Relaxed structures from a DFT study of a free-standing (100) film of 6 cation layers cut from polar orthorhombic (Pca21) HfO2; polar axis c, with 1 × (O added as a peroxide) on each face per 25 Å² cell

They can include metastable forms, forms that only their symmetry keeps from distorting, and reference structures, such as a clean host or a free molecule. Many lattices were held, and may come from another functional. Learned potentials proposed many of the starting structures, and made any amorphous part.

A film (12 Hf and 26 O atoms), relaxed in r2SCAN+rVV10:
38
Lattice="5.0147 0 0 0 5.0381 0 0 0 29.4" pbc="T T F"
O 3.006 2.933 7.01
O 1.937 1.871 7.072
O 4.98 0.035 7.327
Hf 1.275 3.724 8.014
Hf 3.708 1.268 8.261
O 4.857 2.793 8.987
O 2.346 4.971 9.198
O 2.423 2.465 9.643
O 4.709 0.405 10.004
Hf 3.683 3.75 10.622
Hf 1.295 1.264 10.896
O 0.315 2.998 11.52
O 2.655 5.034 11.906
O 2.679 2.518 12.223
O 0.305 0.5 12.653
Hf 1.327 3.773 13.229
Hf 3.674 1.258 13.548
O 4.678 3.032 14.115
O 2.318 0.005 14.566
O 2.318 2.524 14.834
O 4.678 0.513 15.285
Hf 3.674 3.777 15.851
Hf 1.327 1.254 16.17
O 0.306 3.019 16.747
O 2.679 5.038 17.177
O 2.655 2.515 17.494
O 0.316 0.48 17.88
Hf 1.295 3.783 18.503
Hf 3.684 1.231 18.778
O 4.71 2.925 19.396
O 2.424 4.985 19.757
O 2.347 2.452 20.202
O 4.857 0.274 20.413
Hf 3.709 3.787 21.139
Hf 1.276 1.206 21.386
O 4.982 2.555 22.073
O 1.938 4.391 22.329
O 3.007 0.415 22.39

A film (12 Hf and 26 O atoms), relaxed in r2SCAN+rVV10:
38
Lattice="5.0147 0 0 0 5.0381 0 0 0 29.3" pbc="T T F"
O 1.665 2.283 6.984
O 2.726 3.356 6.978
O 4.811 0.265 7.232
Hf 3.46 1.557 7.952
Hf 1.042 4.051 8.182
O 4.704 2.742 8.926
O 2.503 0.194 9.125
O 2.266 2.691 9.586
O 0.076 0.07 9.867
Hf 3.704 3.774 10.564
Hf 1.352 1.291 10.828
O 0.232 2.882 11.519
O 2.697 0.031 11.825
O 2.666 2.535 12.164
O 0.3 0.447 12.554
Hf 1.322 3.775 13.164
Hf 3.706 1.271 13.471
O 4.707 3.017 14.08
O 2.34 0.013 14.478
O 2.338 2.532 14.773
O 4.703 0.507 15.202
Hf 3.683 3.788 15.789
Hf 1.337 1.268 16.099
O 0.31 3.021 16.691
O 2.685 0.017 17.103
O 2.663 2.531 17.433
O 0.319 0.485 17.806
Hf 1.302 3.797 18.439
Hf 3.694 1.246 18.71
O 4.724 2.932 19.336
O 2.437 4.998 19.687
O 2.358 2.465 20.139
O 4.871 0.284 20.345
Hf 3.72 3.8 21.074
Hf 1.285 1.22 21.32
O 4.991 2.567 22.011
O 3.018 0.429 22.322
O 1.948 4.405 22.261

A film (12 Hf and 26 O atoms), relaxed in r2SCAN+rVV10:
38
Lattice="5.0147 0 0 0 5.0381 0 0 0 29.3" pbc="T T F"
O 3.029 2.95 7.011
O 1.96 1.888 7.071
O 5.002 0.051 7.325
Hf 1.297 3.741 8.014
Hf 3.731 1.283 8.26
O 4.881 2.807 8.989
O 2.369 4.987 9.194
O 2.447 2.481 9.646
O 4.734 0.418 10.001
Hf 3.705 3.767 10.623
Hf 1.314 1.281 10.895
O 0.332 3.01 11.526
O 2.673 0.013 11.901
O 2.698 2.536 12.229
O 0.321 0.509 12.648
Hf 1.347 3.791 13.232
Hf 3.698 1.275 13.549
O 4.707 3.039 14.128
O 2.345 0.023 14.559
O 2.339 2.543 14.846
O 4.712 0.516 15.277
Hf 3.695 3.797 15.857
Hf 1.345 1.269 16.174
O 0.303 3.009 16.783
O 2.695 0.026 17.161
O 2.68 2.547 17.506
O 0.322 0.471 17.875
Hf 1.319 3.796 18.515
Hf 3.719 1.272 18.782
O 4.819 2.875 19.504
O 2.438 5.03 19.724
O 2.398 2.526 20.195
O 4.85 0.308 20.413
Hf 3.676 3.892 21.179
Hf 1.235 1.335 21.352
O 0.505 3.233 22.207
O 2.472 0.092 22.253
O 4.442 2.186 22.289
